Relaxed crystal structures

PaIr3 (Pm-3m), relaxed in PBE:
{"group": "Pm-3m", "cell": {"a": 4.083}, "sites": [["Pa", "1a", 0, 0, 0], ["Ir", "3c", 0, 0.5, 0.5]]}

Pa3Ir (Pm-3m), relaxed in PBE:
{"group": "Pm-3m", "cell": {"a": 4.486}, "sites": [["Ir", "1a", 0, 0, 0], ["Pa", "3c", 0, 0.5, 0.5]]}

Th3Ir (Pm-3m), relaxed in PBE:
{"group": "Pm-3m", "cell": {"a": 4.756}, "sites": [["Ir", "1a", 0, 0, 0], ["Th", "3c", 0, 0.5, 0.5]]}

PaRu3 (Pm-3m), relaxed in PBE:
{"group": "Pm-3m", "cell": {"a": 4.038}, "sites": [["Pa", "1a", 0, 0, 0], ["Ru", "3c", 0, 0.5, 0.5]]}

Pa3Ta (Pm-3m), relaxed in PBE:
{"group": "Pm-3m", "cell": {"a": 4.578}, "sites": [["Ta", "1a", 0, 0, 0], ["Pa", "3c", 0, 0.5, 0.5]]}

ThIr3 (Pm-3m), relaxed in PBE:
{"group": "Pm-3m", "cell": {"a": 4.152}, "sites": [["Th", "1a", 0, 0, 0], ["Ir", "3c", 0, 0.5, 0.5]]}

PaOs3 (Pm-3m), relaxed in PBE:
{"group": "Pm-3m", "cell": {"a": 4.074}, "sites": [["Pa", "1a", 0, 0, 0], ["Os", "3c", 0, 0.5, 0.5]]}
